Relaxed structures from a DFT study of the reaction RuO4 → RuO3* + O* at a full inhibitor layer of bis(dimethylamino)dimethylsilane (bound by SiMe2(NMe2)2 → SiC4H12N* + C2H6N*; 1.1 per nm²), less one molecule per cell, on bare TiN(100)

They can include metastable forms and reference structures, such as a clean host or a free molecule. Learned potentials proposed many of the starting structures, and made any amorphous part.

A slab (C12H36N84O4RuSi2Ti80), relaxed in r2SCAN+rVV10 with the first 80 atoms held:
219
Lattice="13.3585 0 0 0 13.3585 0 0 0 25" pbc="T T F"
N 0 0 6
N 6.679 0 6
Ti 4.676 0.668 6
Ti 11.355 0.668 6
N 2.672 1.336 6
N 9.351 1.336 6
Ti 0.668 2.004 6
Ti 7.347 2.004 6
N 5.343 2.672 6
N 12.023 2.672 6
Ti 3.34 3.34 6
Ti 10.019 3.34 6
N 1.336 4.008 6
N 8.015 4.008 6
Ti 6.011 4.676 6
Ti 12.691 4.676 6
N 4.008 5.343 6
N 10.687 5.343 6
Ti 2.004 6.011 6
Ti 8.683 6.011 6
N 0 6.679 6
N 6.679 6.679 6
Ti 4.676 7.347 6
Ti 11.355 7.347 6
N 2.672 8.015 6
N 9.351 8.015 6
Ti 0.668 8.683 6
Ti 7.347 8.683 6
N 5.343 9.351 6
N 12.023 9.351 6
Ti 3.34 10.019 6
Ti 10.019 10.019 6
N 1.336 10.687 6
N 8.015 10.687 6
Ti 6.011 11.355 6
Ti 12.691 11.355 6
N 4.008 12.023 6
N 10.687 12.023 6
Ti 2.004 12.691 6
Ti 8.683 12.691 6
Ti 0 0 8.112
Ti 6.679 0 8.112
N 4.676 0.668 8.112
N 11.355 0.668 8.112
Ti 2.672 1.336 8.112
Ti 9.351 1.336 8.112
N 0.668 2.004 8.112
N 7.347 2.004 8.112
Ti 5.343 2.672 8.112
Ti 12.023 2.672 8.112
N 3.34 3.34 8.112
N 10.019 3.34 8.112
Ti 1.336 4.008 8.112
Ti 8.015 4.008 8.112
N 6.011 4.676 8.112
N 12.691 4.676 8.112
Ti 4.008 5.343 8.112
Ti 10.687 5.343 8.112
N 2.004 6.011 8.112
N 8.683 6.011 8.112
Ti 0 6.679 8.112
Ti 6.679 6.679 8.112
N 4.676 7.347 8.112
N 11.355 7.347 8.112
Ti 2.672 8.015 8.112
Ti 9.351 8.015 8.112
N 0.668 8.683 8.112
N 7.347 8.683 8.112
Ti 5.343 9.351 8.112
Ti 12.023 9.351 8.112
N 3.34 10.019 8.112
N 10.019 10.019 8.112
Ti 1.336 10.687 8.112
Ti 8.015 10.687 8.112
N 6.011 11.355 8.112
N 12.691 11.355 8.112
Ti 4.008 12.023 8.112
Ti 10.687 12.023 8.112
N 2.004 12.691 8.112
N 8.683 12.691 8.112
Ti 11.393 0.651 10.211
N 2.678 1.341 10.245
N 9.366 1.341 10.233
Ti 0.666 2.002 10.227
Ti 7.337 1.996 10.232
N 5.332 2.676 10.234
N 12.025 2.678 10.236
Ti 3.312 3.379 10.227
Ti 10.029 3.361 10.225
N 1.333 4.006 10.233
N 8.011 4.014 10.232
Ti 5.98 4.679 10.219
Ti 12.728 4.694 10.23
N 4.002 5.347 10.244
Ti 2.015 6.006 10.228
Ti 8.701 6.016 10.223
N 6.673 6.683 10.239
Ti 4.634 7.346 10.236
Ti 11.363 7.314 10.217
N 2.669 8.016 10.245
N 9.346 8.017 10.232
Ti 0.691 8.642 10.212
Ti 7.3 8.699 10.209
N 12.031 9.351 10.238
Ti 3.374 9.991 10.213
Ti 10.017 10.016 10.216
N 1.343 10.674 10.236
N 8.016 10.686 10.233
Ti 6.011 11.355 10.234
Ti 12.704 11.388 10.207
N 10.684 12.022 10.235
Ti 1.972 12.699 10.212
Ti 8.661 12.701 10.232
N 6.677 13.356 10.24
N 0.002 0.006 10.255
Ti 4.695 0.668 10.257
N 10.699 5.338 10.251
N 0.006 6.677 10.27
N 5.34 9.347 10.259
N 4 12.018 10.251
Ti 2.584 1.339 12.219
Ti 9.357 1.354 12.214
Ti 12.018 2.654 12.222
Ti 5.382 2.757 12.236
Ti 8.039 4.014 12.213
Ti 6.692 6.674 12.223
Ti 9.35 8.025 12.207
Ti 12.007 9.357 12.208
Ti 1.309 10.702 12.21
Ti 8.02 10.674 12.223
Ti 3.993 11.948 12.225
Ti 10.681 12.027 12.224
N 0.66 1.985 12.349
N 3.337 3.312 12.306
N 12.68 4.663 12.299
Ti 10.661 5.342 12.34
N 2.007 6.027 12.298
N 4.696 7.339 12.286
N 11.343 7.362 12.324
N 0.638 8.703 12.311
N 7.362 8.684 12.332
N 12.682 11.338 12.34
N 6.014 11.36 12.348
N 2.015 12.679 12.334
Ti 6.799 13.343 12.317
N 11.347 0.671 12.362
N 7.357 2.02 12.367
N 10.018 3.335 12.361
N 6.019 4.691 12.373
N 8.685 6.024 12.378
N 3.34 10.036 12.388
N 10.021 10.014 12.381
N 8.709 12.687 12.397
Ti 13.346 6.679 12.452
Ti 4.04 5.352 12.626
Ti 5.383 9.333 12.592
Ti 13.353 13.324 12.577
N 4.661 0.675 12.652
Ti 1.312 3.988 12.691
Ti 2.674 8.094 12.652
Ru 1.812 5.925 14.286
Si 4.955 0.79 14.372
O 3.754 5.386 14.362
O 13.177 6.635 14.437
O 2.464 7.864 14.368
H 5.559 3.317 14.548
O 1.224 3.979 14.464
H 7.034 7.693 14.525
N 5.436 9.069 14.53
N 0.063 13.207 14.526
N 6.604 0.124 14.636
H 10.841 3.112 14.634
H 0.967 11.308 14.686
H 7.554 2.006 14.838
H 12.45 3.894 14.843
N 10.797 5.22 14.773
H 10.111 8.201 14.764
H 6.029 11.446 14.819
H 13.078 1.871 14.903
C 4.939 2.544 15.022
H 3.924 2.95 15.036
H 8.852 4.431 14.973
H 3.767 10.239 15.028
H 8.606 0.595 15.066
C 11.395 3.915 15.132
H 8.933 6.193 15.074
H 5.473 7.046 15.14
C 6.129 7.932 15.101
H 7.728 11.778 15.137
H 3.565 12.164 15.06
H 2.693 0.322 15.2
C 0.301 11.983 15.244
C 7.605 1.004 15.256
H 11.59 8.956 15.349
C 6.709 12.16 15.273
C 3.674 13.213 15.345
C 12.928 0.902 15.379
C 9.444 5.274 15.353
Si 11.884 6.515 15.401
H 12.734 11.416 15.448
C 10.913 8.109 15.501
C 4.488 9.574 15.504
H 11.856 0.786 15.623
H 3.907 8.758 15.945
H 5.3 2.498 16.056
H 6.467 8.142 16.128
H 11.334 3.731 16.212
H 0.792 12.171 16.21
H 0.118 0.931 16.333
H 7.468 1.057 16.343
H 4.996 10.119 16.316
H 9.465 5.187 16.448
H 6.514 12.223 16.351
H 3.907 13.232 16.414
H 10.458 8.231 16.488
H 13.185 5.223 17.062
C 12.481 6.057 17.105
H 13.002 6.912 17.544
H 11.669 5.784 17.784

A slab (C6H18N82O4RuSiTi80), relaxed in r2SCAN+rVV10 with the first 80 atoms held:
192
Lattice="13.3585 0 0 0 13.3585 0 0 0 22.5" pbc="T T F"
N 0 0 6
N 6.679 0 6
Ti 4.676 0.668 6
Ti 11.355 0.668 6
N 2.672 1.336 6
N 9.351 1.336 6
Ti 0.668 2.004 6
Ti 7.347 2.004 6
N 5.343 2.672 6
N 12.023 2.672 6
Ti 3.34 3.34 6
Ti 10.019 3.34 6
N 1.336 4.008 6
N 8.015 4.008 6
Ti 6.011 4.676 6
Ti 12.691 4.676 6
N 4.008 5.343 6
N 10.687 5.343 6
Ti 2.004 6.011 6
Ti 8.683 6.011 6
N 0 6.679 6
N 6.679 6.679 6
Ti 4.676 7.347 6
Ti 11.355 7.347 6
N 2.672 8.015 6
N 9.351 8.015 6
Ti 0.668 8.683 6
Ti 7.347 8.683 6
N 5.343 9.351 6
N 12.023 9.351 6
Ti 3.34 10.019 6
Ti 10.019 10.019 6
N 1.336 10.687 6
N 8.015 10.687 6
Ti 6.011 11.355 6
Ti 12.691 11.355 6
N 4.008 12.023 6
N 10.687 12.023 6
Ti 2.004 12.691 6
Ti 8.683 12.691 6
Ti 0 0 8.112
Ti 6.679 0 8.112
N 4.676 0.668 8.112
N 11.355 0.668 8.112
Ti 2.672 1.336 8.112
Ti 9.351 1.336 8.112
N 0.668 2.004 8.112
N 7.347 2.004 8.112
Ti 5.343 2.672 8.112
Ti 12.023 2.672 8.112
N 3.34 3.34 8.112
N 10.019 3.34 8.112
Ti 1.336 4.008 8.112
Ti 8.015 4.008 8.112
N 6.011 4.676 8.112
N 12.691 4.676 8.112
Ti 4.008 5.343 8.112
Ti 10.687 5.343 8.112
N 2.004 6.011 8.112
N 8.683 6.011 8.112
Ti 0 6.679 8.112
Ti 6.679 6.679 8.112
N 4.676 7.347 8.112
N 11.355 7.347 8.112
Ti 2.672 8.015 8.112
Ti 9.351 8.015 8.112
N 0.668 8.683 8.112
N 7.347 8.683 8.112
Ti 5.343 9.351 8.112
Ti 12.023 9.351 8.112
N 3.34 10.019 8.112
N 10.019 10.019 8.112
Ti 1.336 10.687 8.112
Ti 8.015 10.687 8.112
N 6.011 11.355 8.112
N 12.691 11.355 8.112
Ti 4.008 12.023 8.112
Ti 10.687 12.023 8.112
N 2.004 12.691 8.112
N 8.683 12.691 8.112
Ti 11.386 0.609 10.215
N 2.671 1.323 10.246
N 9.364 1.334 10.24
Ti 0.659 1.976 10.214
Ti 7.329 1.994 10.229
N 5.339 2.669 10.232
N 12.018 2.662 10.242
Ti 3.342 3.338 10.22
Ti 10.019 3.341 10.218
N 1.329 4.003 10.237
N 8.016 4.007 10.232
Ti 6.005 4.669 10.227
Ti 12.686 4.68 10.213
N 4.007 5.356 10.234
N 10.69 5.353 10.238
Ti 2.004 6.015 10.22
Ti 8.689 6.011 10.216
N 0.005 6.693 10.242
N 6.681 6.681 10.235
Ti 4.691 7.378 10.204
Ti 11.367 7.37 10.218
N 2.661 8.02 10.242
N 9.345 8.029 10.246
Ti 0.637 8.744 10.219
Ti 7.312 8.7 10.217
N 12.023 9.355 10.237
Ti 3.352 10.022 10.236
Ti 10.078 10.041 10.219
N 1.336 10.685 10.236
N 8.027 10.683 10.242
Ti 6.001 11.346 10.231
N 3.997 12.027 10.246
N 10.687 12.02 10.235
Ti 1.951 12.659 10.225
Ti 8.686 12.69 10.223
N 6.689 13.348 10.242
N 0 13.352 10.236
Ti 4.694 0.66 10.271
N 5.338 9.355 10.257
Ti 12.688 11.359 10.297
Ti 2.596 1.377 12.221
Ti 9.363 1.369 12.221
Ti 12.027 2.686 12.226
Ti 5.362 2.763 12.237
Ti 1.337 4.036 12.224
Ti 8.032 4.016 12.221
Ti 3.986 5.347 12.221
Ti 10.681 5.332 12.228
Ti 0.011 6.662 12.227
Ti 6.673 6.665 12.224
Ti 2.68 8.005 12.227
Ti 9.337 8.002 12.221
Ti 7.999 10.669 12.22
Ti 3.999 11.939 12.239
N 11.344 0.702 12.315
N 4.667 7.323 12.322
N 0.678 8.652 12.311
N 3.345 10.009 12.347
N 9.986 9.994 12.323
N 12.673 11.344 12.312
N 6.012 11.352 12.342
N 2.027 12.709 12.306
Ti 6.781 13.355 12.311
N 0.669 2.019 12.358
N 7.353 2.02 12.36
N 3.33 3.344 12.379
N 10.023 3.342 12.386
N 6.011 4.686 12.396
N 12.69 4.679 12.379
N 2.001 6.019 12.386
N 8.687 6.013 12.385
N 11.348 7.333 12.358
N 7.351 8.675 12.358
N 8.692 12.691 12.366
N 4.665 0.679 12.643
Ti 5.362 9.32 12.58
Ti 0.002 0.026 12.707
Ti 11.996 9.286 12.69
Ti 1.346 10.674 12.68
Ti 10.622 12.046 12.686
Ru 12.759 11.394 14.299
Si 4.917 0.566 14.378
O 12.083 9.454 14.414
O 1.32 10.712 14.432
O 10.795 12.023 14.419
N 5.276 9.132 14.527
O 0.041 13.328 14.455
N 6.62 0.055 14.615
H 3.168 9.164 14.71
H 3.851 11.643 14.738
H 7.433 2.005 14.836
H 5.26 3.067 14.772
H 6.172 11.345 14.835
H 7.346 9.124 14.918
H 7.892 11.789 15.03
H 8.585 0.667 15.05
C 3.788 12.662 15.148
H 2.734 12.949 15.086
C 7.559 1.004 15.24
C 4.691 2.232 15.205
H 3.639 2.524 15.193
H 3.946 7.617 15.182
C 4.05 8.72 15.18
C 6.856 12.092 15.23
C 6.411 8.767 15.348
H 6.495 7.67 15.466
H 5.011 2.16 16.249
H 4.031 9.039 16.232
H 4.049 12.55 16.206
H 7.418 1.033 16.327
H 6.737 12.146 16.319
H 6.319 9.182 16.363

A slab (C6H18N82O4RuSiTi80), relaxed in r2SCAN+rVV10 with the first 80 atoms held:
192
Lattice="13.3585 0 0 0 13.3585 0 0 0 22.5" pbc="T T F"
N 0 0 6
N 6.679 0 6
Ti 4.676 0.668 6
Ti 11.355 0.668 6
N 2.672 1.336 6
N 9.351 1.336 6
Ti 0.668 2.004 6
Ti 7.347 2.004 6
N 5.343 2.672 6
N 12.023 2.672 6
Ti 3.34 3.34 6
Ti 10.019 3.34 6
N 1.336 4.008 6
N 8.015 4.008 6
Ti 6.011 4.676 6
Ti 12.691 4.676 6
N 4.008 5.343 6
N 10.687 5.343 6
Ti 2.004 6.011 6
Ti 8.683 6.011 6
N 0 6.679 6
N 6.679 6.679 6
Ti 4.676 7.347 6
Ti 11.355 7.347 6
N 2.672 8.015 6
N 9.351 8.015 6
Ti 0.668 8.683 6
Ti 7.347 8.683 6
N 5.343 9.351 6
N 12.023 9.351 6
Ti 3.34 10.019 6
Ti 10.019 10.019 6
N 1.336 10.687 6
N 8.015 10.687 6
Ti 6.011 11.355 6
Ti 12.691 11.355 6
N 4.008 12.023 6
N 10.687 12.023 6
Ti 2.004 12.691 6
Ti 8.683 12.691 6
Ti 0 0 8.112
Ti 6.679 0 8.112
N 4.676 0.668 8.112
N 11.355 0.668 8.112
Ti 2.672 1.336 8.112
Ti 9.351 1.336 8.112
N 0.668 2.004 8.112
N 7.347 2.004 8.112
Ti 5.343 2.672 8.112
Ti 12.023 2.672 8.112
N 3.34 3.34 8.112
N 10.019 3.34 8.112
Ti 1.336 4.008 8.112
Ti 8.015 4.008 8.112
N 6.011 4.676 8.112
N 12.691 4.676 8.112
Ti 4.008 5.343 8.112
Ti 10.687 5.343 8.112
N 2.004 6.011 8.112
N 8.683 6.011 8.112
Ti 0 6.679 8.112
Ti 6.679 6.679 8.112
N 4.676 7.347 8.112
N 11.355 7.347 8.112
Ti 2.672 8.015 8.112
Ti 9.351 8.015 8.112
N 0.668 8.683 8.112
N 7.347 8.683 8.112
Ti 5.343 9.351 8.112
Ti 12.023 9.351 8.112
N 3.34 10.019 8.112
N 10.019 10.019 8.112
Ti 1.336 10.687 8.112
Ti 8.015 10.687 8.112
N 6.011 11.355 8.112
N 12.691 11.355 8.112
Ti 4.008 12.023 8.112
Ti 10.687 12.023 8.112
N 2.004 12.691 8.112
N 8.683 12.691 8.112
Ti 11.386 0.608 10.215
N 2.671 1.323 10.246
N 9.364 1.334 10.24
Ti 0.659 1.977 10.214
Ti 7.329 1.994 10.228
N 5.339 2.669 10.232
N 12.018 2.661 10.242
Ti 3.342 3.338 10.22
Ti 10.019 3.341 10.217
N 1.329 4.003 10.237
N 8.015 4.007 10.231
Ti 6.005 4.669 10.227
Ti 12.686 4.68 10.213
N 4.007 5.356 10.234
N 10.69 5.352 10.238
Ti 2.004 6.015 10.22
Ti 8.689 6.011 10.215
N 0.005 6.693 10.242
N 6.681 6.681 10.234
Ti 4.69 7.378 10.204
Ti 11.367 7.37 10.218
N 2.661 8.02 10.243
N 9.346 8.029 10.245
Ti 0.637 8.744 10.219
Ti 7.312 8.699 10.216
N 12.023 9.355 10.236
Ti 3.352 10.021 10.237
Ti 10.078 10.042 10.219
N 1.337 10.685 10.236
N 8.026 10.683 10.241
Ti 6 11.346 10.231
N 3.996 12.027 10.247
N 10.687 12.02 10.237
Ti 1.951 12.658 10.225
Ti 8.685 12.691 10.223
N 6.688 13.348 10.242
N 0 13.352 10.235
Ti 4.694 0.66 10.27
N 5.338 9.355 10.257
Ti 12.688 11.358 10.298
Ti 2.597 1.377 12.221
Ti 9.362 1.37 12.221
Ti 12.027 2.686 12.226
Ti 5.361 2.764 12.236
Ti 1.337 4.036 12.224
Ti 8.032 4.015 12.221
Ti 3.986 5.346 12.221
Ti 10.681 5.331 12.228
Ti 0.01 6.662 12.227
Ti 6.673 6.665 12.224
Ti 2.681 8.005 12.228
Ti 9.338 8.002 12.22
Ti 7.998 10.669 12.22
Ti 3.998 11.937 12.24
N 11.344 0.702 12.316
N 4.667 7.324 12.323
N 0.677 8.652 12.312
N 3.347 10.008 12.349
N 9.986 9.994 12.321
N 12.675 11.347 12.315
N 6.012 11.353 12.342
N 2.028 12.708 12.307
Ti 6.78 13.356 12.311
N 0.668 2.019 12.359
N 7.352 2.021 12.36
N 3.33 3.345 12.379
N 10.023 3.343 12.385
N 6.011 4.686 12.396
N 12.69 4.68 12.379
N 2.001 6.02 12.386
N 8.687 6.013 12.383
N 11.347 7.333 12.357
N 7.352 8.674 12.355
N 8.69 12.692 12.366
N 4.664 0.679 12.642
Ti 5.367 9.319 12.581
Ti 0.004 0.029 12.704
Ti 11.996 9.287 12.696
Ti 1.343 10.672 12.686
Ti 10.616 12.046 12.684
Ru 12.759 11.369 14.303
Si 4.914 0.566 14.377
O 12.064 9.436 14.423
O 1.322 10.695 14.438
O 10.797 12.016 14.414
O 0.045 13.308 14.45
N 5.316 9.132 14.529
N 6.617 0.059 14.615
H 3.21 9.173 14.729
H 3.85 11.642 14.739
H 7.426 2.011 14.835
H 5.251 3.068 14.775
H 6.173 11.347 14.837
H 7.394 9.12 14.904
H 7.89 11.796 15.037
H 8.581 0.675 15.054
C 3.786 12.662 15.147
H 2.731 12.947 15.082
C 7.553 1.01 15.241
C 4.684 2.231 15.205
H 3.63 2.522 15.191
H 3.984 7.628 15.205
C 4.093 8.729 15.196
C 6.854 12.097 15.233
C 6.458 8.766 15.339
H 6.542 7.669 15.455
H 5.001 2.158 16.25
H 4.086 9.055 16.246
H 4.045 12.552 16.205
H 7.41 1.04 16.328
H 6.73 12.152 16.322
H 6.375 9.18 16.354

A slab (C6H18N82O4RuSiTi80), relaxed in r2SCAN+rVV10 with the first 80 atoms held:
192
Lattice="13.3585 0 0 0 13.3585 0 0 0 22.5" pbc="T T F"
N 0 0 6
N 6.679 0 6
Ti 4.676 0.668 6
Ti 11.355 0.668 6
N 2.672 1.336 6
N 9.351 1.336 6
Ti 0.668 2.004 6
Ti 7.347 2.004 6
N 5.343 2.672 6
N 12.023 2.672 6
Ti 3.34 3.34 6
Ti 10.019 3.34 6
N 1.336 4.008 6
N 8.015 4.008 6
Ti 6.011 4.676 6
Ti 12.691 4.676 6
N 4.008 5.343 6
N 10.687 5.343 6
Ti 2.004 6.011 6
Ti 8.683 6.011 6
N 0 6.679 6
N 6.679 6.679 6
Ti 4.676 7.347 6
Ti 11.355 7.347 6
N 2.672 8.015 6
N 9.351 8.015 6
Ti 0.668 8.683 6
Ti 7.347 8.683 6
N 5.343 9.351 6
N 12.023 9.351 6
Ti 3.34 10.019 6
Ti 10.019 10.019 6
N 1.336 10.687 6
N 8.015 10.687 6
Ti 6.011 11.355 6
Ti 12.691 11.355 6
N 4.008 12.023 6
N 10.687 12.023 6
Ti 2.004 12.691 6
Ti 8.683 12.691 6
Ti 0 0 8.112
Ti 6.679 0 8.112
N 4.676 0.668 8.112
N 11.355 0.668 8.112
Ti 2.672 1.336 8.112
Ti 9.351 1.336 8.112
N 0.668 2.004 8.112
N 7.347 2.004 8.112
Ti 5.343 2.672 8.112
Ti 12.023 2.672 8.112
N 3.34 3.34 8.112
N 10.019 3.34 8.112
Ti 1.336 4.008 8.112
Ti 8.015 4.008 8.112
N 6.011 4.676 8.112
N 12.691 4.676 8.112
Ti 4.008 5.343 8.112
Ti 10.687 5.343 8.112
N 2.004 6.011 8.112
N 8.683 6.011 8.112
Ti 0 6.679 8.112
Ti 6.679 6.679 8.112
N 4.676 7.347 8.112
N 11.355 7.347 8.112
Ti 2.672 8.015 8.112
Ti 9.351 8.015 8.112
N 0.668 8.683 8.112
N 7.347 8.683 8.112
Ti 5.343 9.351 8.112
Ti 12.023 9.351 8.112
N 3.34 10.019 8.112
N 10.019 10.019 8.112
Ti 1.336 10.687 8.112
Ti 8.015 10.687 8.112
N 6.011 11.355 8.112
N 12.691 11.355 8.112
Ti 4.008 12.023 8.112
Ti 10.687 12.023 8.112
N 2.004 12.691 8.112
N 8.683 12.691 8.112
Ti 11.386 0.608 10.215
N 2.672 1.323 10.246
N 9.364 1.334 10.24
Ti 0.659 1.977 10.214
Ti 7.329 1.994 10.228
N 5.339 2.669 10.232
N 12.018 2.661 10.242
Ti 3.342 3.338 10.22
Ti 10.019 3.341 10.217
N 1.329 4.003 10.237
N 8.015 4.007 10.232
Ti 6.005 4.67 10.227
Ti 12.686 4.68 10.213
N 4.007 5.356 10.234
N 10.69 5.352 10.238
Ti 2.004 6.015 10.22
Ti 8.689 6.011 10.216
N 0.005 6.693 10.242
N 6.682 6.681 10.234
Ti 4.691 7.378 10.204
Ti 11.367 7.37 10.218
N 2.661 8.02 10.242
N 9.346 8.029 10.246
Ti 0.637 8.744 10.219
Ti 7.312 8.699 10.217
N 12.023 9.355 10.236
Ti 3.352 10.021 10.237
Ti 10.078 10.042 10.219
N 1.337 10.685 10.236
N 8.026 10.683 10.241
Ti 6 11.346 10.231
N 3.997 12.027 10.246
N 10.687 12.021 10.236
Ti 1.951 12.658 10.225
Ti 8.685 12.69 10.223
N 6.689 13.348 10.242
N 0 13.352 10.235
Ti 4.695 0.66 10.27
N 5.338 9.355 10.257
Ti 12.688 11.358 10.3
Ti 2.597 1.377 12.221
Ti 9.363 1.37 12.221
Ti 12.027 2.686 12.225
Ti 5.362 2.764 12.236
Ti 1.337 4.035 12.224
Ti 8.032 4.015 12.221
Ti 3.986 5.346 12.221
Ti 10.681 5.331 12.228
Ti 0.01 6.661 12.227
Ti 6.673 6.666 12.224
Ti 2.68 8.004 12.228
Ti 9.338 8.002 12.221
Ti 7.998 10.668 12.22
Ti 3.998 11.938 12.24
N 11.344 0.702 12.316
N 4.667 7.324 12.322
N 0.678 8.651 12.311
N 3.346 10.008 12.349
N 9.986 9.994 12.321
N 12.674 11.348 12.313
N 6.012 11.352 12.342
N 2.028 12.708 12.307
Ti 6.781 13.356 12.311
N 0.669 2.019 12.359
N 7.352 2.021 12.36
N 3.331 3.345 12.379
N 10.023 3.343 12.386
N 6.011 4.686 12.396
N 12.69 4.68 12.379
N 2.001 6.019 12.386
N 8.687 6.013 12.384
N 11.348 7.333 12.357
N 7.352 8.675 12.356
N 8.691 12.692 12.366
N 4.664 0.679 12.644
Ti 5.365 9.319 12.581
Ti 0.004 0.031 12.703
Ti 11.997 9.287 12.695
Ti 1.344 10.672 12.686
Ti 10.618 12.045 12.686
Ru 12.759 11.367 14.301
Si 4.914 0.562 14.378
O 12.072 9.433 14.422
O 1.322 10.695 14.438
O 10.797 12.011 14.415
O 0.041 13.307 14.448
N 5.299 9.131 14.528
N 6.619 0.057 14.616
H 3.192 9.161 14.719
H 3.855 11.633 14.732
H 7.424 2.011 14.837
H 5.248 3.062 14.782
H 6.178 11.345 14.836
H 7.374 9.126 14.911
H 7.896 11.795 15.031
H 8.582 0.678 15.051
C 3.79 12.651 15.143
H 2.734 12.935 15.082
C 7.554 1.01 15.24
C 4.68 2.224 15.21
H 3.627 2.513 15.195
H 3.973 7.618 15.194
C 4.076 8.72 15.188
C 6.859 12.095 15.231
C 6.439 8.768 15.344
H 6.525 7.671 15.46
H 4.062 9.043 16.239
H 4.051 12.537 16.201
H 7.413 1.037 16.328
H 4.996 2.149 16.255
H 6.739 12.148 16.32
H 6.35 9.183 16.359
